Relaxed structures from a DFT study of the Σ51 (117)[1-10] symmetric tilt grain boundary in CsCl-type NiAl

They can include metastable forms and reference structures, such as a clean host or a free molecule. Learned potentials proposed many of the starting structures, and made any amorphous part.

One form of the boundary (60 Al and 60 Ni atoms), relaxed in r2SCAN:
120
Lattice="4.05 0 0 2.025 14.4613 0 0 0 24.6379" pbc="T T T"
Al 2.025 4.104 0.137
Ni 4.05 12.315 0.326
Al 4.05 6.043 0.508
Ni 2.025 14.324 0.727
Al 2.025 8.007 0.86
Ni 2.025 1.84 1.145
Al 4.05 10.024 1.272
Ni 4.05 3.85 1.632
Al 2.025 12.01 1.647
Ni 2.025 5.811 1.966
Al 4.05 14.035 2.118
Ni 4.05 7.701 2.259
Al 4.05 1.559 2.574
Ni 2.025 9.622 2.624
Al 2.025 3.563 2.969
Ni 4.05 11.83 3.044
Al 4.05 5.542 3.497
Ni 2.025 13.761 3.514
Al 2.025 7.435 3.804
Ni 2.025 1.112 3.982
Al 4.05 9.344 3.997
Al 2.025 11.439 4.237
Ni 4.05 3.276 4.318
Ni 2.025 5.337 5.01
Al 4.05 13.447 5.313
Al 4.05 0.891 5.441
Ni 4.05 7.17 5.419
Ni 2.025 9.22 5.444
Ni 4.05 11.118 5.491
Al 2.025 2.961 5.551
Ni 4.05 2.876 6.827
Al 2.025 11.252 6.765
Ni 2.025 0.947 6.939
Al 2.025 7.166 6.912
Al 4.05 9.208 6.871
Al 4.05 5.238 7.145
Ni 2.025 13.595 7.339
Ni 4.05 11.645 7.937
Al 2.025 3.254 8.118
Ni 2.025 9.348 8.234
Al 4.05 1.257 8.496
Ni 4.05 7.402 8.465
Al 4.05 13.823 8.827
Ni 2.025 5.591 8.89
Ni 4.05 3.659 9.337
Al 2.025 11.817 9.302
Al 4.05 9.785 9.595
Ni 2.025 1.547 9.92
Al 2.025 7.772 9.978
Al 4.05 5.853 10.344
Ni 2.025 14.071 10.306
Ni 4.05 12.072 10.622
Al 2.025 3.882 10.792
Ni 2.025 10.039 11.009
Al 4.05 1.907 11.232
Ni 4.05 8.104 11.392
Al 4.05 14.315 11.673
Ni 2.025 6.152 11.787
Al 2.025 12.305 12.078
Ni 4.05 4.193 12.164
Al 4.05 10.357 12.456
Ni 2.025 2.146 12.645
Al 2.025 8.418 12.827
Ni 4.05 0.137 13.046
Al 4.05 6.454 13.179
Ni 4.05 12.621 13.464
Al 2.025 4.437 13.591
Al 4.05 2.452 13.966
Ni 2.025 10.612 13.951
Ni 4.05 8.65 14.285
Al 2.025 0.427 14.437
Ni 2.025 6.76 14.578
Ni 4.05 4.839 14.943
Al 2.025 12.902 14.893
Al 4.05 10.898 15.288
Ni 2.025 2.632 15.363
Ni 4.05 0.7 15.833
Al 2.025 8.919 15.816
Al 4.05 7.026 16.123
Al 2.025 5.117 16.316
Ni 4.05 13.35 16.301
Al 4.05 3.022 16.556
Ni 2.025 11.186 16.637
Ni 4.05 9.124 17.329
Al 2.025 1.014 17.632
Ni 2.025 7.292 17.738
Ni 2.025 3.343 17.81
Ni 4.05 5.242 17.763
Al 2.025 13.57 17.76
Al 4.05 11.5 17.87
Al 4.05 3.209 19.084
Ni 2.025 11.585 19.146
Al 2.025 5.253 19.19
Al 4.05 7.296 19.231
Ni 4.05 13.514 19.258
Al 2.025 9.224 19.464
Ni 4.05 0.866 19.658
Ni 2.025 2.816 20.256
Al 4.05 11.207 20.437
Ni 4.05 5.114 20.553
Ni 2.025 7.059 20.784
Al 2.025 13.205 20.815
Al 2.025 0.638 21.146
Ni 4.05 8.87 21.209
Al 4.05 2.644 21.621
Ni 2.025 10.803 21.656
Al 2.025 4.677 21.914
Ni 4.05 12.914 22.239
Al 4.05 6.689 22.297
Ni 4.05 0.39 22.625
Al 2.025 8.609 22.663
Ni 2.025 2.389 22.941
Al 4.05 10.579 23.111
Ni 4.05 4.422 23.328
Al 2.025 12.554 23.551
Ni 2.025 6.357 23.711
Al 2.025 0.146 23.992
Ni 4.05 8.309 24.106
Al 4.05 2.157 24.397
Ni 2.025 10.268 24.483

One form of the boundary (64 Al and 64 Ni atoms), relaxed in r2SCAN:
128
Lattice="4.05 0 0 2.025 14.4613 0 0 0 26.2336" pbc="T T T"
Al 2.025 4.132 0.187
Ni 4.05 12.27 0.324
Al 4.05 6.089 0.581
Ni 2.025 14.325 0.748
Al 2.025 8.029 0.917
Ni 2.025 1.87 1.144
Al 4.05 9.982 1.274
Ni 4.05 3.811 1.582
Al 2.025 12.024 1.717
Ni 2.025 5.839 2.056
Al 4.05 14.015 2.083
Ni 4.05 7.802 2.389
Al 4.05 1.561 2.536
Ni 2.025 9.692 2.671
Al 2.025 3.549 3.005
Ni 4.05 11.607 3.047
Al 4.05 5.552 3.389
Ni 2.025 13.838 3.495
Al 2.025 7.537 3.915
Ni 2.025 1.287 3.951
Al 4.05 9.422 4.224
Ni 4.05 3.1 4.388
Al 2.025 11.335 4.426
Ni 2.025 5.279 4.736
Al 4.05 13.424 4.672
Ni 4.05 7.326 5.44
Al 4.05 0.978 5.731
Ni 2.025 9.16 5.837
Al 2.025 2.884 5.862
Ni 4.05 11.2 5.864
Ni 2.025 13.104 5.933
Al 4.05 4.944 5.962
Ni 2.025 4.874 7.238
Al 4.05 13.215 7.204
Al 4.05 9.154 7.334
Al 2.025 11.183 7.307
Ni 4.05 2.939 7.366
Al 2.025 7.232 7.55
Ni 2.025 1.106 7.743
Ni 2.025 13.593 8.385
Al 4.05 5.248 8.527
Ni 4.05 11.313 8.687
Al 2.025 3.241 8.891
Ni 2.025 9.376 8.902
Al 4.05 1.331 9.227
Ni 4.05 7.58 9.295
Ni 2.025 5.664 9.738
Al 4.05 13.778 9.737
Al 2.025 11.737 10.046
Ni 4.05 3.525 10.305
Al 4.05 9.733 10.437
Ni 2.025 1.6 10.698
Al 2.025 7.836 10.79
Ni 2.025 14.064 11.041
Al 4.05 5.877 11.195
Ni 4.05 11.988 11.458
Al 2.025 3.902 11.615
Ni 2.025 10.053 11.883
Al 4.05 1.85 12.077
Ni 4.05 8.115 12.261
Al 4.05 14.313 12.466
Ni 2.025 6.158 12.569
Al 2.025 12.329 12.849
Ni 4.05 4.154 13.009
Al 4.05 10.33 13.304
Ni 2.025 2.191 13.441
Al 2.025 8.373 13.698
Ni 4.05 0.136 13.865
Al 4.05 6.432 14.034
Ni 4.05 12.592 14.261
Al 2.025 4.479 14.391
Ni 2.025 10.65 14.698
Al 4.05 2.438 14.834
Al 2.025 0.446 15.199
Ni 4.05 8.622 15.173
Ni 2.025 6.66 15.506
Al 2.025 12.9 15.653
Ni 4.05 4.77 15.788
Al 4.05 10.913 16.122
Ni 2.025 2.854 16.164
Al 2.025 8.909 16.506
Ni 4.05 0.623 16.612
Al 4.05 6.924 17.032
Ni 4.05 13.174 17.068
Al 2.025 5.039 17.341
Al 4.05 3.126 17.542
Ni 2.025 11.361 17.505
Al 2.025 1.038 17.789
Ni 4.05 9.183 17.853
Ni 2.025 7.135 18.557
Al 2.025 13.484 18.848
Ni 2.025 3.261 18.981
Ni 4.05 5.301 18.954
Al 4.05 11.577 18.979
Ni 4.05 1.357 19.05
Al 2.025 9.517 19.079
Al 2.025 1.246 20.321
Al 4.05 3.278 20.424
Ni 4.05 9.587 20.355
Al 2.025 5.307 20.451
Ni 2.025 11.523 20.483
Al 4.05 7.229 20.667
Ni 4.05 13.356 20.859
Ni 4.05 0.869 21.502
Al 2.025 9.214 21.643
Ni 2.025 3.149 21.804
Ni 4.05 5.085 22.018
Al 4.05 11.22 22.008
Al 2.025 13.13 22.344
Ni 2.025 6.882 22.412
Al 2.025 0.684 22.854
Ni 4.05 8.797 22.854
Al 4.05 2.725 23.163
Ni 2.025 10.936 23.422
Al 2.025 4.729 23.554
Ni 4.05 12.861 23.815
Al 4.05 6.625 23.907
Ni 4.05 0.398 24.158
Al 2.025 8.584 24.312
Ni 2.025 2.473 24.575
Al 4.05 10.559 24.732
Ni 4.05 4.408 25
Al 2.025 12.612 25.194
Ni 2.025 6.346 25.378
Al 2.025 0.148 25.582
Ni 4.05 8.303 25.686
Al 4.05 2.132 25.966
Ni 2.025 10.307 26.126

One form of the boundary (122 Al and 122 Ni atoms), relaxed in r2SCAN:
244
Lattice="8.0999 0 0 2.025 14.4613 0 0 0 25.0656" pbc="T T T"
Al 4.051 3.95 0.117
Al 8.106 3.953 0.116
Ni 2.009 12.213 0.411
Ni 6.079 12.213 0.397
Al 2.018 5.932 0.521
Al 6.074 5.929 0.493
Ni 8.107 14.177 0.735
Ni 4.041 14.221 0.758
Al 4.058 7.926 0.919
Al 8.1 7.926 0.89
Ni 4.055 1.676 1.089
Ni 8.107 1.683 1.123
Al 2.006 9.939 1.381
Al 6.091 9.945 1.371
Ni 6.117 3.602 1.514
Ni 1.991 3.683 1.585
Al 4.048 11.947 1.746
Al 8.092 11.915 1.752
Ni 4.007 5.704 1.914
Ni 8.122 5.725 1.918
Al 2.023 13.922 2.209
Al 6.071 13.937 2.191
Ni 1.994 7.622 2.295
Ni 6.118 7.64 2.286
Al 2.016 1.407 2.594
Al 6.081 1.359 2.561
Ni 4.047 9.55 2.684
Ni 8.108 9.4 2.777
Al 4.049 3.344 2.858
Al 8.108 3.419 2.966
Al 6.064 5.393 3.139
Ni 2.017 11.724 3.143
Ni 6.07 11.76 3.152
Al 2.018 5.421 3.415
Ni 4.066 13.689 3.673
Ni 8.075 13.651 3.675
Al 4.056 7.381 3.808
Ni 4.049 1.038 4.092
Ni 8.078 0.994 4.1
Al 8.1 7.149 4.082
Al 2.023 9.205 4.134
Al 6.072 9.239 4.114
Ni 6.052 3.048 4.246
Ni 2.069 3.111 4.29
Al 4.041 11.329 4.325
Al 8.093 11.284 4.32
Ni 4.155 5.109 4.463
Al 2.022 0.906 5.597
Al 6.068 0.887 5.597
Al 4.067 2.941 5.597
Al 8.128 2.867 5.597
Al 6.605 4.975 5.597
Ni 0.961 5.105 5.597
Ni 2.284 7.141 5.597
Ni 5.871 7.209 5.597
Ni 8.077 9.135 5.597
Ni 4.044 9.171 5.597
Ni 2.022 11.038 5.597
Ni 6.058 11.059 5.597
Al 2.023 13.395 5.597
Al 6.061 13.409 5.597
Ni 4.155 5.109 6.731
Ni 6.052 3.048 6.948
Ni 2.069 3.111 6.904
Al 4.041 11.329 6.87
Al 8.093 11.284 6.874
Ni 4.049 1.038 7.102
Ni 8.078 0.994 7.094
Al 8.1 7.149 7.112
Al 2.023 9.205 7.061
Al 6.072 9.239 7.08
Al 4.056 7.381 7.386
Ni 4.066 13.689 7.521
Ni 8.075 13.651 7.519
Al 2.018 5.421 7.779
Ni 6.07 11.76 8.042
Al 6.064 5.393 8.055
Ni 2.017 11.724 8.051
Al 8.108 3.419 8.228
Al 4.049 3.344 8.337
Ni 8.108 9.4 8.418
Ni 4.047 9.55 8.51
Al 2.016 1.407 8.6
Al 6.081 1.359 8.633
Ni 1.994 7.622 8.9
Ni 6.118 7.64 8.908
Al 2.023 13.922 8.985
Al 6.071 13.937 9.004
Ni 4.007 5.704 9.28
Ni 8.122 5.725 9.276
Al 4.048 11.947 9.448
Al 8.092 11.915 9.442
Ni 1.991 3.683 9.609
Ni 6.117 3.602 9.68
Al 2.006 9.939 9.813
Al 6.091 9.945 9.823
Ni 4.055 1.676 10.105
Ni 8.107 1.683 10.071
Al 4.058 7.926 10.276
Al 8.1 7.926 10.304
Ni 4.041 14.221 10.436
Ni 8.107 14.177 10.459
Al 2.018 5.932 10.673
Al 6.074 5.929 10.701
Ni 2.009 12.213 10.784
Ni 6.079 12.213 10.797
Al 4.051 3.95 11.078
Al 8.106 3.953 11.078
Ni 4.041 10.222 11.232
Ni 8.104 10.211 11.25
Al 2.024 1.997 11.469
Al 6.085 1.963 11.5
Ni 2.025 8.247 11.653
Ni 6.084 8.242 11.682
Al 0 0 11.863
Al 4.05 0 11.863
Ni 4.041 6.219 12.045
Ni 8.1 6.215 12.074
Al 4.04 12.498 12.227
Al 8.101 12.464 12.258
Ni 6.084 4.24 12.495
Ni 2.021 4.25 12.477
Al 2.019 10.508 12.649
Al 6.073 10.512 12.649
Ni 4.046 2.248 12.93
Ni 8.116 2.249 12.943
Al 4.051 8.532 13.026
Al 8.106 8.529 13.054
Ni 6.084 0.24 13.291
Ni 2.017 0.284 13.268
Al 2.025 6.536 13.423
Al 6.067 6.535 13.451
Ni 6.07 12.785 13.622
Ni 2.018 12.779 13.656
Al 4.034 4.516 13.904
Al 8.119 4.523 13.914
Ni 4.008 10.859 14.047
Ni 8.134 10.778 14.118
Al 2.033 2.546 14.285
Al 6.077 2.514 14.279
Ni 6.118 8.758 14.447
Ni 2.002 8.736 14.451
Al 4.053 0.524 14.723
Al 8.102 0.539 14.742
Ni 4.007 6.821 14.819
Ni 8.131 6.839 14.827
Al 4.044 13.102 15.094
Al 8.109 13.054 15.127
Ni 6.078 4.912 15.217
Ni 2.017 5.061 15.309
Al 6.076 11.117 15.39
Al 2.017 11.042 15.499
Ni 4.055 2.701 15.685
Ni 8.108 2.738 15.676
Al 4.061 9.068 15.672
Al 8.107 9.04 15.948
Ni 2.049 0.81 16.208
Ni 6.059 0.772 16.206
Al 6.069 7.08 16.341
Al 4.053 5.222 16.647
Al 2.025 7.312 16.615
Ni 6.076 13.423 16.625
Ni 2.046 13.468 16.633
Al 8.102 5.256 16.666
Ni 4.073 11.413 16.779
Ni 8.056 11.35 16.823
Al 6.084 3.132 16.857
Al 2.032 3.177 16.853
Ni 5.97 9.352 16.996
Al 4.064 1.052 18.13
Al 8.102 1.067 18.13
Ni 4.066 3.402 18.13
Ni 8.103 3.424 18.13
Ni 2.048 5.326 18.13
Ni 6.081 5.29 18.13
Ni 4.254 7.252 18.13
Ni 7.841 7.32 18.13
Ni 9.164 9.356 18.13
Al 3.52 9.487 18.13
Al 6.058 11.52 18.13
Al 1.997 11.595 18.13
Al 4.057 13.574 18.13
Al 8.103 13.555 18.13
Ni 5.97 9.352 19.264
Al 6.084 3.132 19.402
Al 2.032 3.177 19.407
Ni 8.056 11.35 19.437
Ni 4.073 11.413 19.481
Al 4.053 5.222 19.613
Al 8.102 5.256 19.593
Al 2.025 7.312 19.645
Ni 6.076 13.423 19.635
Ni 2.046 13.468 19.627
Al 6.069 7.08 19.919
Ni 2.049 0.81 20.052
Ni 6.059 0.772 20.054
Al 8.107 9.04 20.312
Ni 4.055 2.701 20.575
Ni 8.108 2.738 20.584
Al 4.061 9.068 20.588
Al 2.017 11.042 20.761
Al 6.076 11.117 20.869
Ni 6.078 4.912 21.043
Ni 2.017 5.061 20.95
Al 8.109 13.054 21.133
Al 4.044 13.102 21.166
Ni 4.007 6.821 21.441
Ni 8.131 6.839 21.432
Al 4.053 0.524 21.536
Al 8.102 0.539 21.518
Ni 2.002 8.736 21.809
Ni 6.118 8.758 21.813
Al 2.033 2.546 21.975
Al 6.077 2.514 21.981
Ni 8.134 10.778 22.142
Ni 4.008 10.859 22.213
Al 8.119 4.523 22.346
Al 4.034 4.516 22.356
Ni 2.018 12.779 22.604
Ni 6.07 12.785 22.638
Al 2.025 6.536 22.837
Al 6.067 6.535 22.808
Ni 6.084 0.24 22.969
Ni 2.017 0.284 22.992
Al 4.051 8.532 23.234
Al 8.106 8.529 23.206
Ni 4.046 2.248 23.33
Ni 8.116 2.249 23.316
Al 2.019 10.508 23.611
Al 6.073 10.512 23.61
Ni 6.084 4.24 23.765
Ni 2.021 4.25 23.783
Al 4.04 12.498 24.033
Al 8.101 12.464 24.001
Ni 4.041 6.219 24.215
Ni 8.1 6.215 24.186
Al 0 0 24.396
Al 4.05 0 24.396
Ni 2.025 8.247 24.607
Ni 6.084 8.242 24.578
Al 2.024 1.997 24.791
Al 6.085 1.963 24.759
Ni 4.041 10.222 25.027
Ni 8.104 10.211 25.01

One form of the boundary (60 Al and 60 Ni atoms), relaxed in r2SCAN:
120
Lattice="4.05 0 0 2.025 14.4613 0 0 0 24.983" pbc="T T T"
Al 4.05 3.41 0.218
Ni 2.025 11.76 0.54
Al 2.025 5.456 0.564
Al 4.05 7.414 1.029
Ni 4.05 13.668 0.983
Ni 4.05 1.012 1.409
Al 2.025 9.303 1.355
Ni 2.025 3.098 1.578
Al 4.05 11.335 1.745
Ni 4.05 5.241 1.918
Ni 2.025 7.171 2.628
Ni 4.05 9.039 2.843
Al 2.025 13.331 2.827
Al 2.025 0.85 2.877
Al 4.05 2.925 2.915
Ni 2.025 10.937 3.012
Al 2.025 4.882 3.167
Ni 2.025 2.85 4.293
Al 4.05 6.79 4.336
Al 2.025 8.975 4.347
Al 4.05 10.983 4.333
Ni 4.05 0.956 4.384
Ni 4.05 13.54 4.746
Ni 2.025 5.311 5.346
Ni 2.025 11.74 5.343
Al 4.05 3.57 5.523
Al 2.025 1.248 5.939
Ni 2.025 7.525 6.178
Al 2.025 13.89 6.295
Ni 4.05 5.773 6.631
Al 4.05 11.926 6.755
Ni 2.025 3.518 6.952
Al 2.025 9.891 6.981
Ni 4.05 1.67 7.31
Al 4.05 8.014 7.418
Ni 4.05 14.153 7.775
Al 2.025 5.852 7.931
Ni 2.025 12.144 8.069
Al 4.05 3.914 8.344
Ni 4.05 10.201 8.524
Al 2.025 1.935 8.77
Ni 2.025 8.23 8.868
Al 2.025 14.435 9.135
Ni 4.05 6.229 9.279
Al 4.05 12.452 9.532
Ni 2.025 4.184 9.76
Al 2.025 10.478 9.909
Ni 4.05 2.204 10.217
Al 4.05 8.503 10.273
Ni 2.025 0.238 10.562
Al 2.025 6.503 10.653
Ni 2.025 12.754 10.916
Al 4.05 4.473 11.128
Ni 4.05 10.785 11.331
Al 2.025 2.493 11.585
Ni 2.025 8.736 11.692
Al 4.05 0.516 12.01
Ni 4.05 6.774 12.008
Al 4.05 13.056 12.384
Ni 2.025 4.856 12.468
Al 2.025 11.052 12.709
Ni 4.05 2.701 13.032
Al 4.05 9.005 13.056
Ni 2.025 0.793 13.475
Al 2.025 7.047 13.521
Al 4.05 5.159 13.847
Ni 2.025 13.449 13.901
Ni 4.05 11.363 14.069
Al 2.025 3.126 14.236
Ni 2.025 9.22 14.41
Ni 4.05 7.29 15.12
Al 4.05 1.13 15.318
Ni 2.025 5.422 15.334
Al 2.025 11.536 15.407
Al 4.05 13.612 15.368
Ni 4.05 3.525 15.503
Al 4.05 9.579 15.659
Al 2.025 3.478 16.825
Al 4.05 5.487 16.839
Al 2.025 7.671 16.827
Ni 4.05 11.611 16.785
Ni 2.025 13.505 16.876
Ni 2.025 0.921 17.237
Ni 4.05 2.721 17.834
Ni 4.05 9.151 17.837
Al 2.025 10.892 18.015
Al 4.05 13.213 18.43
Ni 4.05 6.936 18.67
Al 4.05 0.572 18.787
Ni 2.025 8.688 19.122
Al 2.025 2.536 19.246
Ni 4.05 10.943 19.444
Al 4.05 4.571 19.472
Ni 2.025 12.791 19.801
Al 2.025 6.448 19.909
Ni 2.025 0.308 20.266
Al 4.05 8.609 20.422
Ni 4.05 2.317 20.56
Al 2.025 10.547 20.836
Ni 2.025 4.261 21.015
Al 4.05 12.526 21.261
Ni 4.05 6.232 21.359
Al 4.05 0.027 21.627
Ni 2.025 8.232 21.771
Al 2.025 2.009 22.024
Ni 4.05 10.277 22.252
Al 4.05 3.983 22.4
Ni 2.025 12.258 22.708
Al 2.025 5.958 22.765
Al 4.05 7.959 23.145
Ni 4.05 14.223 23.054
Ni 4.05 1.707 23.408
Al 2.025 9.989 23.619
Ni 2.025 3.676 23.823
Al 4.05 11.969 24.076
Ni 4.05 5.725 24.183
Ni 2.025 7.688 24.5
Al 2.025 13.945 24.501
Al 2.025 1.405 24.876
Ni 4.05 9.605 24.96

One form of the boundary (120 Al and 120 Ni atoms), relaxed in r2SCAN:
240
Lattice="8.0999 0 0 -2.025 14.4613 0 0 0 24.7412" pbc="T T T"
Ni 1.017 11.5 0.002
Al 1.019 5.222 0.202
Al 5.052 5.223 0.197
Ni -1.012 13.468 0.408
Ni 3.04 13.467 0.388
Al -1.012 7.231 0.602
Al 3.037 7.231 0.602
Ni 3.035 0.994 0.816
Ni 7.087 0.993 0.797
Al 1.023 9.238 1.007
Al 5.056 9.239 1.002
Ni 1.011 2.952 1.212
Ni 5.057 2.961 1.202
Al -1.01 11.2 1.396
Al 3.041 11.205 1.411
Ni 7.078 4.978 1.639
Ni 3.041 4.971 1.654
Al 1.023 13.161 1.807
Al 5.054 13.175 1.816
Ni 1.019 6.958 1.991
Ni 5.056 6.959 1.987
Al 1.003 0.685 2.197
Al 5.069 0.671 2.176
Ni -1.013 8.915 2.344
Ni 3.042 8.925 2.394
Al 3.055 2.688 2.636
Al 7.062 2.704 2.643
Ni 1.03 10.933 2.872
Ni 5.054 10.931 2.861
Al 0.999 4.695 2.977
Al 5.068 4.681 2.985
Ni -1.011 12.94 3.187
Ni 3.039 12.945 3.243
Al 3.04 6.688 3.447
Al 7.085 6.724 3.427
Ni 3.056 0.341 3.596
Ni 7.066 0.371 3.638
Al 1.018 8.608 3.807
Al 5.062 8.601 3.815
Ni 5.079 2.123 4.036
Ni 0.988 2.3 3.95
Al -1.009 10.596 4.142
Al 3.044 10.685 4.225
Ni 3.031 4.505 4.356
Ni 7.083 4.59 4.433
Al 0.868 12.616 4.717
Al 5.202 12.619 4.704
Ni 0.972 6.432 4.919
Ni 5.101 6.403 4.929
Al 1.001 0.125 5.123
Al 3.036 2.013 5.323
Ni 3.041 8.223 5.316
Ni -1.009 8.296 5.332
Al 7.089 2.149 5.402
Al 3.04 14.3 5.355
Al 5.067 4.031 5.522
Al 0.998 4.092 5.535
Ni 0.997 10.247 5.488
Ni 5.095 10.254 5.49
Ni 2.91 0.029 6.787
Ni 7.197 0.112 6.787
Ni 5.033 1.885 6.787
Ni 1.041 1.97 6.787
Ni 3.033 3.833 6.787
Al 7.082 6.015 6.787
Al 3.044 6.169 6.787
Al 1.004 8.11 6.787
Al 5.079 8.107 6.787
Al 3.049 10.153 6.787
Al -1.001 10.293 6.787
Ni 1.862 12.271 6.787
Ni 4.231 12.299 6.787
Ni -1.056 12.747 6.787
Al 0.998 4.092 8.04
Al 5.067 4.031 8.052
Ni 0.997 10.247 8.087
Ni 5.095 10.254 8.084
Al 7.089 2.149 8.173
Ni -1.009 8.296 8.243
Al 3.04 14.3 8.22
Al 3.036 2.013 8.252
Ni 3.041 8.223 8.258
Al 1.001 0.125 8.452
Ni 5.101 6.403 8.645
Ni 0.972 6.432 8.656
Al 0.868 12.616 8.858
Al 5.202 12.619 8.871
Ni 7.083 4.59 9.142
Ni 3.031 4.505 9.219
Al 3.044 10.685 9.349
Al -1.009 10.596 9.433
Ni 5.079 2.123 9.539
Ni 0.988 2.3 9.624
Al 1.018 8.608 9.768
Al 5.062 8.601 9.759
Ni 7.066 0.371 9.937
Ni 3.056 0.341 9.979
Al 3.04 6.688 10.128
Al 7.085 6.724 10.148
Ni 3.039 12.945 10.331
Ni -1.011 12.94 10.388
Al 0.999 4.695 10.598
Al 5.068 4.681 10.589
Ni 1.03 10.933 10.702
Ni 5.054 10.931 10.714
Al 3.055 2.688 10.939
Al 7.062 2.704 10.932
Ni -1.013 8.915 11.231
Ni 3.042 8.925 11.181
Al 1.003 0.685 11.377
Al 5.069 0.671 11.399
Ni 1.019 6.958 11.584
Ni 5.056 6.959 11.587
Al 1.023 13.161 11.768
Al 5.054 13.175 11.759
Ni 3.041 4.971 11.92
Ni 7.078 4.978 11.936
Al -1.01 11.2 12.179
Al 3.041 11.205 12.164
Ni 1.011 2.952 12.363
Ni 5.057 2.961 12.373
Al 1.023 9.238 12.568
Al 5.056 9.239 12.573
Ni 3.035 0.994 12.758
Ni 7.087 0.993 12.778
Al -1.012 7.231 12.973
Al 3.037 7.231 12.973
Ni -1.012 13.468 13.167
Ni 3.04 13.467 13.187
Al 1.019 5.222 13.373
Al 5.052 5.223 13.378
Ni 1.017 11.5 13.573
Ni 5.064 11.509 13.582
Al 3.034 3.256 13.782
Al 7.085 3.261 13.767
Ni -1.003 9.483 14.01
Ni 3.034 9.49 14.025
Al 1.021 1.286 14.187
Al 5.051 1.3 14.178
Ni 1.019 7.503 14.358
Ni 5.056 7.503 14.362
Al 1.006 13.79 14.547
Al 5.072 13.777 14.568
Ni 7.088 5.546 14.715
Ni 3.033 5.537 14.764
Al -0.987 11.757 15.013
Al 3.02 11.774 15.006
Ni 1.021 3.53 15.232
Ni 5.045 3.529 15.243
Al 5.076 9.766 15.348
Al 1.007 9.78 15.356
Ni 3.036 1.516 15.614
Ni 7.086 1.522 15.558
Al -1.01 7.738 15.797
Al 3.035 7.774 15.818
Ni -0.991 14.09 16.009
Ni 3.019 14.12 15.966
Al 1.013 5.86 16.186
Al 5.057 5.853 16.177
Ni 5.087 12.161 16.321
Ni 0.996 12.339 16.407
Al 7.084 3.865 16.513
Al 3.031 3.777 16.596
Ni 3.044 9.957 16.727
Ni -1.008 9.871 16.803
Al 0.873 1.842 17.075
Al 5.207 1.845 17.088
Ni 5.103 8.029 17.29
Ni 0.974 8.059 17.3
Al 5.074 14.336 17.494
Al 3.035 0.161 17.726
Ni 3.034 6.238 17.687
Ni 7.084 6.165 17.702
Al 3.038 12.448 17.693
Al -1.014 12.312 17.773
Ni 0.979 4.207 17.861
Ni 5.078 4.214 17.859
Al 1.008 10.431 17.893
Al 5.077 10.369 17.905
Ni 7.131 1.715 19.158
Ni 1.844 2.162 19.158
Ni 4.213 2.191 19.158
Al 7.076 4.168 19.158
Al 3.026 4.309 19.158
Al 0.996 6.354 19.158
Al 5.071 6.352 19.158
Al 3.031 8.293 19.158
Al -1.007 8.447 19.158
Ni 3.042 10.629 19.158
Ni 5.034 12.492 19.158
Ni 1.042 12.576 19.158
Ni -1.122 14.349 19.158
Ni 3.165 14.432 19.158
Al 1.008 10.431 20.423
Al 5.077 10.369 20.411
Ni 0.979 4.207 20.455
Ni 5.078 4.214 20.457
Al -1.014 12.312 20.543
Al 3.035 0.161 20.59
Ni 3.034 6.238 20.629
Ni 7.084 6.165 20.614
Al 3.038 12.448 20.623
Al 5.074 14.336 20.822
Ni 5.103 8.029 21.026
Ni 0.974 8.059 21.016
Al 0.873 1.842 21.241
Al 5.207 1.845 21.228
Ni -1.008 9.871 21.513
Ni 3.044 9.957 21.589
Al 3.031 3.777 21.72
Al 7.084 3.865 21.803
Ni 0.996 12.339 21.909
Ni 5.087 12.161 21.995
Al 1.013 5.86 22.13
Al 5.057 5.853 22.139
Ni -0.991 14.09 22.307
Ni 3.019 14.12 22.35
Al -1.01 7.738 22.519
Al 3.035 7.774 22.498
Ni 3.036 1.516 22.702
Ni 7.086 1.522 22.758
Al 1.007 9.78 22.96
Al 5.076 9.766 22.968
Ni 1.021 3.53 23.084
Ni 5.045 3.529 23.073
Al -0.987 11.757 23.303
Al 3.02 11.774 23.31
Ni 3.033 5.537 23.552
Ni 7.088 5.546 23.601
Al 5.072 13.777 23.748
Al 1.006 13.79 23.769
Ni 1.019 7.503 23.958
Ni 5.056 7.503 23.955
Al 1.021 1.286 24.13
Al 5.051 1.3 24.138
Ni -1.003 9.483 24.306
Ni 3.034 9.49 24.291
Al 3.034 3.256 24.534
Al 7.085 3.261 24.549
Ni 5.064 11.509 24.734
